Relaxed structures from a DFT study of Sn on C's site in B4C (Cm)

They can include metastable forms and reference structures, such as a clean host or a free molecule. Learned potentials proposed many of the starting structures, and made any amorphous part.

A periodic cell (B96C23Sn), relaxed in r2SCAN:
120
Lattice="-4.8622 0 8.8409 -8.7521 -5.594 -0.0004 8.7521 -5.594 0.0004" pbc="T T T"
B -4.388 -8.376 0.009
B -4.386 -2.816 0.01
B 0.815 -9.743 0.481
B -3.473 -6.968 0.499
B 0.88 -7.026 0.526
B 5.21 -6.963 0.54
B -3.469 -4.222 0.5
B 0.879 -4.162 0.526
B 5.213 -4.228 0.538
B 0.814 -1.445 0.481
B -2.027 -9.291 1.326
B -1.979 -7.503 1.318
B -6.458 -6.486 1.271
B -6.457 -4.707 1.271
B -1.977 -3.688 1.32
B -2.026 -1.9 1.326
B -0.643 -10.269 1.377
B -0.563 -6.504 1.425
B 2.381 -6.501 1.357
B -0.562 -4.684 1.423
B 2.381 -4.692 1.354
B -0.642 -0.918 1.38
B 3.792 -7.51 1.463
B -4.957 -7.413 1.456
B -4.954 -3.777 1.462
B 3.793 -3.68 1.464
B 0.853 -9.738 2.209
B 0.855 -1.449 2.209
B -3.354 -6.978 2.257
B 0.938 -7.013 2.275
B 5.309 -6.969 2.282
B -3.348 -4.208 2.257
B 0.938 -4.177 2.275
B 5.31 -4.219 2.28
B -7.186 -5.596 2.553
B -4.332 -5.59 2.734
B -2.549 -8.404 2.804
B -8.84 -5.594 2.824
B 1.819 -5.594 2.796
B -2.547 -2.782 2.805
B -4.338 -8.418 2.943
B 0.03 -5.594 2.917
B -4.336 -2.772 2.944
C -2.966 -5.592 3.038
C 1.074 -8.388 3.093
C 5.445 -5.594 3.101
C 1.074 -2.802 3.093
B -0.263 -8.39 3.574
B 4.104 -5.596 3.581
B -0.261 -2.799 3.575
Sn -5.864 -5.59 4.028
C -1.598 -8.388 4.088
C 2.769 -5.594 4.084
C -1.597 -2.796 4.089
C -5.043 -8.502 4.45
B 1.927 -8.312 4.439
C -9.466 -5.591 4.37
B -2.376 -5.595 4.441
C -0.659 -5.593 4.436
B 1.926 -2.877 4.436
B -2.43 -0.001 4.422
C -5.041 -2.688 4.451
B -1.551 -9.753 4.945
B -1.546 -1.433 4.944
B -1.534 -7.034 4.966
B 2.818 -6.908 4.967
B 2.819 -4.282 4.967
B -1.539 -4.154 4.967
B -5.875 -7.248 5.076
B -5.875 -3.94 5.083
B -4.41 -9.36 5.811
B -4.379 -7.576 5.82
B -8.779 -6.502 5.76
B -0.042 -6.484 5.801
B -8.781 -4.688 5.757
B -0.042 -4.705 5.798
B -4.379 -3.616 5.824
B -4.408 -1.833 5.81
B -2.982 -10.295 5.861
B -7.37 -7.547 5.887
B 1.374 -7.436 5.879
B -2.999 -6.513 5.862
B -3 -4.675 5.859
B 1.373 -3.75 5.88
B -7.371 -3.638 5.891
B -2.981 -0.892 5.863
B -1.472 -9.767 6.693
B -5.852 -7.03 6.745
B -1.482 -7.018 6.709
B 2.881 -6.94 6.713
B -5.851 -4.157 6.746
B -1.485 -4.171 6.709
B 2.881 -4.249 6.712
B -1.47 -1.421 6.691
B -4.983 -8.435 7.246
B -9.346 -5.593 7.205
B -0.621 -5.594 7.234
B -4.983 -2.753 7.247
B -11.156 -5.595 7.306
B -2.407 -5.595 7.33
B -6.787 -8.435 7.353
B -6.787 -2.753 7.354
C -1.358 -8.399 7.529
C -5.708 -5.595 7.5
C 2.959 -5.595 7.53
C -1.36 -2.789 7.528
B -2.703 -8.393 7.996
B -7.051 -5.594 7.968
B 1.628 -5.601 8.024
B -2.705 -2.792 7.996
C -4.037 -8.384 8.507
C -8.387 -5.593 8.49
C 0.295 -5.595 8.542
C -4.039 -2.801 8.508
C -7.525 -8.422 8.813
C -11.942 -5.594 8.751
B -4.856 -5.595 8.837
C -3.119 -5.594 8.821
B 3.838 -5.596 8.811
C -7.526 -2.763 8.814

A periodic cell (B96C23Sn, charge +2), relaxed in r2SCAN:
120
Lattice="-4.8622 0 8.8409 -8.7521 -5.594 -0.0004 8.7521 -5.594 0.0004" pbc="T T T"
B 0.86 -9.748 0.476
B 0.877 -7.033 0.525
B 5.24 -6.96 0.51
B -3.527 -6.939 0.548
B -3.523 -4.249 0.548
B 0.875 -4.154 0.525
B 5.241 -4.228 0.508
B 0.862 -1.437 0.474
B -0.623 -10.253 1.336
B -2.013 -9.257 1.302
B -6.386 -6.512 1.317
B 2.383 -6.494 1.347
B -6.385 -4.678 1.316
B 2.383 -4.697 1.345
B -2.012 -1.935 1.302
B -0.622 -0.933 1.341
B -4.966 -7.494 1.433
B 3.805 -7.475 1.421
B -2.024 -7.449 1.365
B -0.575 -6.499 1.427
B -0.574 -4.688 1.425
B -4.965 -3.693 1.436
B -2.023 -3.741 1.368
B 3.804 -3.71 1.423
B 0.876 -9.742 2.187
B 5.338 -6.971 2.247
B 5.338 -4.218 2.245
B 0.879 -1.447 2.187
B 0.943 -7.018 2.27
B -3.508 -6.936 2.329
B -3.507 -4.252 2.329
B 0.942 -4.171 2.27
B -7.089 -5.596 2.581
B -8.863 -5.592 2.745
B -2.559 -8.373 2.775
B 1.813 -5.593 2.796
B -2.559 -2.814 2.776
B -4.327 -8.424 2.887
B 0.014 -5.594 2.898
B -4.328 -2.765 2.887
C 1.088 -8.411 3.09
C 5.456 -5.594 3.067
C 1.089 -2.779 3.091
C -3.59 -5.594 3.219
B 4.103 -5.594 3.5
B -0.264 -8.35 3.553
B -0.264 -2.84 3.554
C -1.604 -8.378 4.066
B -4.904 -5.593 4.123
C 2.787 -5.594 4.069
C -1.603 -2.809 4.067
C -9.561 -5.59 4.305
C -4.997 -8.497 4.382
B -6.728 -8.419 4.373
B -2.525 -5.596 4.434
C -0.727 -5.593 4.368
B 6.279 -5.596 4.404
B -6.728 -2.772 4.374
C -5.001 -2.691 4.381
Sn -7.098 -5.593 4.618
B -1.57 -9.733 4.915
B -5.565 -7.08 4.896
B -1.555 -7.014 4.931
B 2.858 -6.931 4.928
B 2.862 -4.258 4.929
B -1.557 -4.175 4.933
B -5.568 -4.109 4.9
B -1.564 -1.455 4.914
B -0.028 -6.493 5.737
B -0.027 -4.699 5.735
B -4.384 -9.341 5.789
B -7.283 -7.53 5.849
B 1.404 -7.478 5.812
B -8.842 -6.522 5.789
B -8.845 -4.673 5.782
B 1.407 -3.71 5.814
B -4.386 -1.85 5.786
B -2.977 -10.292 5.857
B -4.286 -7.567 5.858
B -2.943 -6.513 5.903
B -2.943 -4.677 5.903
B -7.285 -3.656 5.853
B -4.289 -3.631 5.869
B -2.977 -0.896 5.858
B -1.48 -9.749 6.695
B -5.767 -6.996 6.704
B -1.433 -7.013 6.689
B 2.903 -6.958 6.684
B -5.771 -4.19 6.704
B -1.434 -4.176 6.691
B 2.907 -4.231 6.682
B -1.48 -1.44 6.694
B -4.951 -8.427 7.233
B -9.342 -5.594 7.221
B -0.563 -5.594 7.2
B -4.954 -2.759 7.236
B -6.755 -8.386 7.334
B -11.135 -5.595 7.317
B -2.356 -5.595 7.345
B -6.755 -2.801 7.337
C -1.339 -8.388 7.508
C -5.706 -5.595 7.493
C 3.005 -5.592 7.486
C -1.342 -2.801 7.508
B -2.675 -8.364 8.005
B 1.685 -5.592 8.018
B -2.68 -2.824 8.001
B -7.033 -5.594 8.063
C -4.015 -8.388 8.502
C -8.399 -5.593 8.502
C 0.35 -5.594 8.502
C -4.019 -2.796 8.503
B -9.242 -8.383 8.839
C -7.517 -8.365 8.81
C -11.878 -5.595 8.786
B -4.839 -5.595 8.833
C -3.111 -5.593 8.821
B 3.881 -5.593 8.788
B -9.239 -2.806 8.839
C -7.516 -2.821 8.812

A periodic cell (B96C23Sn, charge +4, atomic moments summing to 1.6 μB), relaxed in r2SCAN:
120
Lattice="-4.8622 0 8.8409 -8.7521 -5.594 -0.0004 8.7521 -5.594 0.0004" pbc="T T T"
B 4.386 -8.37 0.002
B -0.028 -5.593 0.035
B 8.73 -5.595 0.007
B 0.876 -9.739 0.493
B -3.417 -7.046 0.541
B 0.865 -7.024 0.549
B 5.245 -6.942 0.548
B 0.864 -4.163 0.549
B 5.251 -4.248 0.547
B -3.414 -4.144 0.547
B 0.873 -1.453 0.491
B -4.789 -5.624 0.954
B -6.375 -6.468 1.284
B -6.364 -4.727 1.289
B -0.544 -10.268 1.448
B -1.977 -9.291 1.369
B -4.884 -7.487 1.449
B -1.959 -7.49 1.379
B 2.371 -6.492 1.367
B 2.371 -4.697 1.364
B -1.96 -3.7 1.381
B -1.978 -1.896 1.368
B -0.545 -0.92 1.447
B 3.797 -7.468 1.455
B -0.558 -6.497 1.475
B -0.557 -4.688 1.474
B -4.879 -3.701 1.453
B 3.798 -3.721 1.455
B 0.973 -9.734 2.288
B 0.947 -7.009 2.3
B 5.323 -6.965 2.301
B -3.398 -6.948 2.337
B -3.393 -4.23 2.34
B 0.946 -4.177 2.301
B 5.325 -4.221 2.3
B 0.967 -1.453 2.283
B -6.972 -5.597 2.687
B -2.542 -8.4 2.829
B 1.825 -5.593 2.82
B -2.541 -2.783 2.831
B -8.707 -5.594 2.921
B 0.028 -5.593 2.95
B -4.347 -8.409 2.951
B -4.347 -2.779 2.951
C 1.085 -8.39 3.11
C -3.299 -5.589 3.13
C 5.453 -5.593 3.109
C 1.084 -2.797 3.111
B -0.261 -8.361 3.598
B 4.114 -5.592 3.61
B -0.262 -2.823 3.6
Sn -5.18 -5.594 3.964
C -1.599 -8.382 4.104
C 2.774 -5.593 4.105
C -1.6 -2.802 4.106
C -5.077 -8.473 4.447
B -11.17 -5.593 4.419
C -9.428 -5.591 4.408
B -2.424 -5.594 4.443
C -0.702 -5.593 4.433
C -5.077 -2.715 4.447
B 1.907 -8.321 4.451
B 1.91 -2.866 4.451
B -1.55 -9.746 4.95
B -1.547 -1.44 4.949
B -1.559 -7.029 4.976
B 2.807 -6.913 4.979
B 2.809 -4.274 4.979
B -1.562 -4.158 4.976
B -5.94 -7.197 5.102
B -5.938 -3.986 5.101
B -2.997 -10.279 5.846
B -4.421 -9.327 5.798
B -4.413 -7.512 5.842
B -8.794 -6.504 5.782
B -0.063 -6.485 5.803
B -8.795 -4.687 5.777
B -0.063 -4.706 5.8
B -4.415 -3.674 5.841
B -4.422 -1.864 5.798
B -2.996 -0.908 5.848
B -7.408 -7.526 5.902
B 1.358 -7.441 5.889
B -2.997 -6.502 5.895
B -2.997 -4.684 5.892
B -7.408 -3.662 5.903
B 1.359 -3.746 5.891
B -1.494 -9.755 6.692
B -1.49 -7.019 6.726
B 2.885 -6.952 6.723
B -1.491 -4.17 6.726
B 2.889 -4.236 6.722
B -1.493 -1.434 6.692
B -5.913 -6.99 6.797
B -5.916 -4.196 6.794
B -9.405 -5.594 7.176
B -0.63 -5.594 7.25
B -4.995 -8.409 7.265
B -11.187 -5.594 7.277
B -4.993 -2.78 7.262
B -6.789 -8.432 7.359
B -2.417 -5.594 7.364
B -6.79 -2.756 7.36
C -1.346 -8.404 7.541
C -1.347 -2.785 7.54
C -5.877 -5.594 7.607
C 3.003 -5.593 7.553
B -2.697 -8.356 7.988
B 1.649 -5.595 7.993
B -2.699 -2.835 7.986
B -7.188 -5.588 8.253
C -4.029 -8.376 8.525
C 0.321 -5.594 8.534
C -4.031 -2.808 8.522
C -8.625 -5.596 8.59
C -11.95 -5.596 8.725
C -7.484 -8.45 8.834
C -3.152 -5.592 8.833
B -0.474 -2.825 8.839
C -7.485 -2.738 8.836

A periodic cell (B96C23Sn, charge -2), relaxed in r2SCAN:
120
Lattice="-4.8622 0 8.8409 -8.7521 -5.594 -0.0004 8.7521 -5.594 0.0004" pbc="T T T"
B 4.342 -8.39 0.021
B 4.359 -2.806 0.001
B 0.839 -9.751 0.485
B -3.514 -6.968 0.519
B 0.854 -7.033 0.515
B 5.198 -6.955 0.513
B -3.493 -4.223 0.501
B 0.875 -4.173 0.509
B 5.219 -4.247 0.52
B 0.833 -1.443 0.485
B -2.025 -9.32 1.31
B -2.004 -7.532 1.313
B -6.414 -6.497 1.267
B 2.368 -6.495 1.306
B -6.394 -4.693 1.271
B 2.374 -4.707 1.331
B -1.954 -3.669 1.294
B -2.033 -1.859 1.329
B -0.612 -10.274 1.385
B -4.962 -7.477 1.435
B 3.781 -7.451 1.399
B -0.583 -6.513 1.42
B -0.564 -4.681 1.408
B 3.793 -3.711 1.437
B -0.624 -0.909 1.39
B -4.958 -3.697 1.457
B 0.887 -9.744 2.212
B -3.218 -4.293 2.18
B 0.89 -1.442 2.208
B -3.407 -6.987 2.266
B 0.931 -7.016 2.262
B 5.254 -7.008 2.299
B 0.942 -4.185 2.255
B 5.313 -4.245 2.267
B -7.102 -5.595 2.549
B -2.487 -2.779 2.74
B -2.559 -8.423 2.771
B -8.786 -5.597 2.84
B 1.808 -5.608 2.778
B -4.352 -8.414 2.917
C -2.987 -5.653 2.919
B 0.023 -5.594 2.894
C 1.068 -8.388 3.095
C 5.477 -5.607 3.1
C 1.097 -2.807 3.069
B -4.247 -3.151 3.167
B 4.102 -5.777 3.433
B -0.24 -2.795 3.542
B -0.274 -8.398 3.565
B -3.942 -4.778 3.65
Sn -5.759 -5.592 3.993
C 2.788 -5.629 4.044
C -1.611 -8.409 4.072
C -1.564 -2.799 4.068
C -5.048 -8.53 4.432
C -9.449 -5.599 4.379
B -2.37 -5.613 4.354
C -0.676 -5.591 4.404
B 1.934 -2.894 4.422
B -2.431 -0.015 4.413
B 1.898 -8.318 4.466
C -5.107 -2.721 4.525
B -1.561 -9.766 4.94
B -1.55 -7.042 4.938
B 2.833 -4.316 4.933
B -1.536 -4.156 4.934
B -1.542 -1.445 4.931
B 2.787 -6.923 4.968
B -5.877 -7.257 5.054
B -5.999 -3.973 5.153
B -2.993 -10.316 5.849
B -4.417 -9.381 5.795
B -4.386 -7.593 5.802
B -8.78 -6.507 5.755
B -3.013 -6.523 5.837
B -0.069 -6.488 5.8
B -8.802 -4.688 5.774
B -3.055 -4.68 5.791
B -0.061 -4.711 5.78
B -4.444 -1.852 5.826
B -7.37 -7.559 5.87
B 1.34 -7.419 5.901
B 1.369 -3.77 5.861
B -7.433 -3.614 5.937
B -4.468 -3.626 5.858
B -2.995 -0.914 5.852
B -1.494 -9.781 6.689
B -5.859 -7.038 6.728
B -1.503 -7.028 6.693
B 2.859 -6.932 6.723
B 2.877 -4.262 6.697
B -1.525 -4.181 6.676
B -1.478 -1.436 6.678
B -5.913 -4.152 6.793
B -4.985 -8.447 7.228
B -9.362 -5.607 7.201
B -0.651 -5.603 7.217
B -6.791 -8.443 7.337
B -11.165 -5.61 7.294
B -2.426 -5.618 7.309
B -5.028 -2.755 7.273
B -6.834 -2.721 7.376
C -1.372 -8.408 7.517
C -5.747 -5.615 7.511
C 2.97 -5.588 7.544
C -1.374 -2.808 7.512
B -2.702 -8.401 8.021
B -7.084 -5.59 7.997
B 1.625 -5.617 8
B -2.719 -2.803 7.982
C -4.047 -8.394 8.499
C -8.425 -5.603 8.487
C 0.289 -5.588 8.5
C -4.049 -2.8 8.508
C -11.925 -5.6 8.746
C -7.521 -8.429 8.806
B -4.879 -5.6 8.831
C -3.144 -5.603 8.798
B 3.86 -5.595 8.817
C -7.543 -2.723 8.807

A periodic cell (B96C23Sn, charge -1, atomic moments summing to 0.6 μB), relaxed in r2SCAN:
120
Lattice="-4.8622 0 8.8409 -8.7521 -5.594 -0.0004 8.7521 -5.594 0.0004" pbc="T T T"
B -4.401 -8.369 0.028
B -4.397 -2.819 0.027
B 0.812 -9.745 0.489
B -3.461 -6.973 0.491
B 0.882 -7.025 0.528
B 5.209 -6.955 0.545
B -3.453 -4.214 0.493
B 0.881 -4.163 0.527
B 5.21 -4.233 0.546
B 0.811 -1.444 0.488
B -2.033 -9.304 1.317
B -1.972 -7.507 1.318
B -6.459 -6.486 1.282
B -6.455 -4.709 1.282
B -1.968 -3.681 1.321
B -2.03 -1.887 1.315
B -0.647 -10.275 1.377
B -0.561 -6.504 1.426
B 2.387 -6.499 1.356
B -0.559 -4.682 1.423
B 2.388 -4.691 1.354
B -0.646 -0.912 1.38
B 3.797 -7.501 1.454
B -4.947 -7.386 1.475
B -4.943 -3.807 1.479
B 3.796 -3.687 1.457
B 0.857 -9.741 2.214
B -3.321 -6.956 2.248
B -3.315 -4.227 2.249
B 0.859 -1.447 2.213
B 0.941 -7.011 2.275
B 5.307 -6.974 2.283
B 0.94 -4.176 2.274
B 5.308 -4.211 2.284
B -7.182 -5.596 2.576
B -4.372 -5.591 2.603
B -2.541 -8.402 2.793
B -8.837 -5.594 2.83
B 1.82 -5.593 2.797
B -2.539 -2.784 2.794
B -4.343 -8.396 2.937
B 0.028 -5.593 2.915
B -4.341 -2.791 2.936
C -2.962 -5.592 3.003
C 1.072 -8.385 3.093
C 5.446 -5.593 3.104
C 1.074 -2.803 3.095
B -0.266 -8.389 3.572
B 4.104 -5.596 3.574
B -0.263 -2.8 3.577
Sn -5.8 -5.587 4.005
C -1.598 -8.392 4.091
C 2.77 -5.595 4.085
C -1.596 -2.794 4.091
B 1.926 -8.316 4.439
C -9.468 -5.591 4.374
B -2.409 -5.594 4.424
C -0.671 -5.594 4.432
B 1.927 -2.875 4.439
B -2.434 0 4.425
C -5.043 -8.5 4.451
C -5.042 -2.69 4.452
B -1.552 -9.753 4.949
B -1.548 -1.433 4.946
B -1.543 -7.029 4.962
B 2.817 -6.91 4.968
B 2.819 -4.282 4.97
B -1.547 -4.157 4.963
B -5.882 -7.243 5.079
B -5.881 -3.948 5.08
B -4.414 -9.363 5.816
B -4.384 -7.58 5.82
B -8.78 -6.502 5.761
B -0.047 -6.483 5.8
B -8.781 -4.69 5.758
B -0.047 -4.707 5.796
B -4.385 -3.615 5.823
B -4.412 -1.833 5.813
B -2.984 -10.296 5.864
B -7.372 -7.548 5.891
B 1.371 -7.437 5.878
B -3.005 -6.512 5.86
B -3.005 -4.675 5.856
B 1.37 -3.751 5.88
B -7.372 -3.64 5.89
B -2.983 -0.891 5.866
B -1.473 -9.769 6.695
B -5.853 -7.032 6.747
B -1.486 -7.018 6.708
B 2.877 -6.939 6.716
B 2.876 -4.252 6.716
B -5.854 -4.157 6.744
B -1.489 -4.17 6.709
B -1.471 -1.42 6.694
B -4.985 -8.438 7.247
B -9.345 -5.593 7.206
B -0.623 -5.593 7.234
B -4.985 -2.753 7.246
B -11.156 -5.595 7.31
B -2.409 -5.596 7.328
B -6.79 -8.438 7.356
B -6.79 -2.754 7.354
C -1.361 -8.402 7.532
C -5.705 -5.596 7.5
C 2.953 -5.598 7.536
C -1.363 -2.787 7.532
B -2.703 -8.394 8.009
B -7.047 -5.594 7.97
B -2.705 -2.791 8.008
B 1.634 -5.597 8.074
C -4.04 -8.385 8.511
C -8.382 -5.592 8.484
C 0.285 -5.593 8.543
C -4.043 -2.8 8.511
C -7.522 -8.416 8.809
C -11.935 -5.594 8.759
B -4.854 -5.595 8.838
C -3.117 -5.594 8.822
B 3.843 -5.596 8.813
C -7.521 -2.769 8.81

A periodic cell (B96C23Sn, charge +1, atomic moments summing to 0.7 μB), relaxed in r2SCAN:
120
Lattice="-4.8622 0 8.8409 -8.7521 -5.594 -0.0004 8.7521 -5.594 0.0004" pbc="T T T"
B 0.871 -9.749 0.478
B 0.877 -7.032 0.523
B 5.251 -6.956 0.512
B -3.517 -6.945 0.546
B -3.513 -4.242 0.546
B 0.875 -4.154 0.523
B 5.252 -4.231 0.51
B 0.873 -1.439 0.477
B -2.001 -9.263 1.316
B -6.367 -6.515 1.291
B 2.384 -6.493 1.344
B -6.366 -4.677 1.288
B 2.384 -4.696 1.343
B -2.001 -1.927 1.316
B -0.598 -10.256 1.35
B -4.955 -7.5 1.42
B -2.018 -7.454 1.368
B 3.81 -7.474 1.417
B -0.572 -6.499 1.428
B -0.572 -4.687 1.426
B -4.954 -3.687 1.422
B -2.017 -3.736 1.371
B 3.81 -3.712 1.42
B -0.596 -0.93 1.355
B 0.915 -9.752 2.195
B 5.337 -6.97 2.25
B 5.337 -4.218 2.248
B 0.918 -1.437 2.196
B 0.946 -7.019 2.27
B -3.505 -6.936 2.323
B -3.504 -4.252 2.323
B 0.945 -4.168 2.271
B -6.971 -5.596 2.587
B -2.557 -8.374 2.782
B -8.835 -5.59 2.756
B 1.813 -5.593 2.794
B -2.558 -2.812 2.782
B -4.329 -8.425 2.887
B 0.015 -5.594 2.897
B -4.33 -2.765 2.888
C 1.092 -8.411 3.094
C 5.437 -5.593 3.065
C 1.093 -2.778 3.096
C -3.601 -5.594 3.209
B 4.089 -5.594 3.512
B -0.26 -8.362 3.566
B -0.259 -2.828 3.565
B -5.037 -5.593 3.979
C -1.601 -8.379 4.073
C 2.775 -5.594 4.075
C -1.601 -2.806 4.072
C -9.602 -5.588 4.268
C -4.997 -8.493 4.388
B -6.734 -8.419 4.395
B -2.547 -5.595 4.427
C -0.734 -5.592 4.366
B 6.278 -5.594 4.393
B -6.737 -2.77 4.395
C -5.001 -2.695 4.386
Sn -7.111 -5.6 4.623
B -1.559 -9.741 4.924
B -5.58 -7.078 4.888
B -1.559 -7.01 4.929
B 2.85 -6.929 4.937
B 2.854 -4.26 4.937
B -1.563 -4.177 4.93
B -5.587 -4.112 4.891
B -1.547 -1.444 4.922
B -0.033 -6.488 5.74
B -0.033 -4.702 5.738
B -4.388 -9.345 5.789
B -4.302 -7.566 5.848
B 1.406 -7.46 5.831
B -8.824 -6.553 5.832
B -8.83 -4.647 5.815
B 1.408 -3.727 5.832
B -4.39 -1.847 5.786
B -2.991 -10.299 5.856
B -7.32 -7.563 5.889
B -2.954 -6.513 5.896
B -2.956 -4.676 5.896
B -7.324 -3.624 5.886
B -4.306 -3.632 5.855
B -2.989 -0.893 5.857
B -1.495 -9.754 6.692
B -5.778 -7.007 6.698
B -1.441 -7.011 6.686
B 2.915 -6.95 6.689
B -5.781 -4.182 6.695
B -1.444 -4.177 6.687
B 2.917 -4.239 6.689
B -1.497 -1.436 6.69
B -4.954 -8.427 7.234
B -9.337 -5.595 7.222
B -0.572 -5.593 7.2
B -4.958 -2.761 7.235
B -6.745 -8.409 7.343
B -11.146 -5.593 7.308
B -2.365 -5.595 7.339
B -6.751 -2.781 7.341
C -1.338 -8.385 7.506
C -5.713 -5.595 7.488
C 3.018 -5.594 7.498
C -1.341 -2.804 7.507
B -2.675 -8.37 7.995
B -7.044 -5.595 8.04
B 1.689 -5.594 8.004
B -2.68 -2.815 7.988
C -4.013 -8.389 8.502
C -8.399 -5.592 8.511
C 0.356 -5.593 8.497
C -4.017 -2.796 8.501
B -9.232 -8.389 8.834
C -7.505 -8.377 8.816
C -11.88 -5.592 8.772
B -4.847 -5.594 8.831
C -3.115 -5.592 8.818
B 3.892 -5.594 8.795
B -9.229 -2.8 8.833
C -7.504 -2.808 8.816

A periodic cell (B96C23Sn, charge +3, atomic moments summing to 0.8 μB), relaxed in r2SCAN:
120
Lattice="-4.8622 0 8.8409 -8.7521 -5.594 -0.0004 8.7521 -5.594 0.0004" pbc="T T T"
B 4.38 -8.372 0.012
B -0.033 -5.598 0.03
B 8.731 -5.593 0.005
C -2.626 -2.74 0.001
B 0.878 -9.745 0.495
B -3.419 -7.05 0.541
B 0.863 -7.029 0.548
B 0.86 -4.168 0.549
B 5.249 -4.249 0.543
B 0.866 -1.454 0.483
B 5.237 -6.945 0.553
B -3.421 -4.145 0.558
B -4.767 -5.635 0.985
B -6.381 -6.48 1.267
B -6.364 -4.746 1.29
B -0.543 -10.271 1.449
B -1.977 -9.293 1.366
B -4.89 -7.497 1.444
B -1.967 -7.494 1.38
B 2.368 -6.497 1.369
B 2.367 -4.705 1.365
B -1.968 -3.703 1.391
B -1.986 -1.898 1.367
B -0.553 -0.925 1.437
B 3.794 -7.47 1.465
B -0.563 -6.505 1.472
B -0.564 -4.696 1.472
B -4.887 -3.7 1.466
B 3.797 -3.727 1.454
B 0.945 -7.021 2.303
B 5.322 -6.965 2.305
B -3.414 -6.948 2.339
B -7.772 -4.16 2.293
B 0.939 -4.189 2.299
B 5.324 -4.222 2.298
B 0.949 -1.471 2.26
B -3.408 -4.232 2.354
B -6.979 -5.65 2.665
B -2.543 -8.401 2.826
B 1.82 -5.601 2.822
B -2.543 -2.784 2.835
B -4.35 -8.417 2.948
B -8.705 -5.606 2.913
B 0.02 -5.602 2.948
B -4.345 -2.768 2.977
C 1.102 -8.403 3.118
C -3.353 -5.596 3.141
C 5.454 -5.591 3.114
C 1.077 -2.811 3.102
B -0.244 -8.366 3.606
B 4.115 -5.597 3.616
B -0.264 -2.825 3.602
Sn -5.283 -5.565 3.953
C -1.591 -8.378 4.098
C 2.773 -5.596 4.102
C -1.6 -2.798 4.111
C -5.076 -8.487 4.44
B -11.163 -5.587 4.422
C -9.422 -5.593 4.407
B -2.458 -5.59 4.445
C -0.716 -5.593 4.43
B 1.91 -2.882 4.441
B 1.945 -8.331 4.464
C -5.051 -2.687 4.486
B -1.536 -9.742 4.949
B -1.569 -7.022 4.972
B 2.817 -6.907 4.994
B 2.812 -4.28 4.976
B -1.567 -4.162 4.975
B -1.548 -1.435 4.953
B -5.937 -7.213 5.057
B -5.872 -3.996 5.092
B -2.984 -10.27 5.847
B -4.42 -9.327 5.796
B -4.418 -7.512 5.83
B -8.788 -6.503 5.777
B -0.065 -6.488 5.8
B -8.772 -4.679 5.779
B -0.064 -4.71 5.798
B -4.414 -1.829 5.832
B -7.4 -7.528 5.885
B 1.363 -7.441 5.889
B -3.008 -6.496 5.893
B -3.005 -4.661 5.902
B -7.368 -3.66 5.9
B 1.359 -3.749 5.886
B -4.389 -3.614 5.875
B -2.991 -0.886 5.858
B -1.48 -9.75 6.692
B -1.495 -7.016 6.723
B 2.881 -6.928 6.739
B -1.488 -4.171 6.724
B 2.887 -4.231 6.718
B -1.486 -1.427 6.692
B -5.909 -6.984 6.769
B -5.886 -4.162 6.787
B -9.393 -5.59 7.179
B -0.633 -5.596 7.247
B -6.789 -8.425 7.349
B -4.996 -8.405 7.255
B -11.176 -5.587 7.277
B -4.989 -2.747 7.275
B -2.42 -5.593 7.361
B -6.782 -2.748 7.367
C -1.345 -8.4 7.544
C -1.348 -2.785 7.537
C -5.867 -5.585 7.589
C 2.993 -5.571 7.564
B -2.699 -8.357 7.982
B 1.64 -5.596 7.995
B -2.703 -2.838 7.977
B -7.181 -5.576 8.219
C -4.03 -8.381 8.521
C 0.314 -5.6 8.535
C -4.026 -2.81 8.531
C -8.609 -5.597 8.595
C -11.95 -5.601 8.718
C -7.483 -8.449 8.829
C -3.154 -5.595 8.834
B -0.478 -2.826 8.838
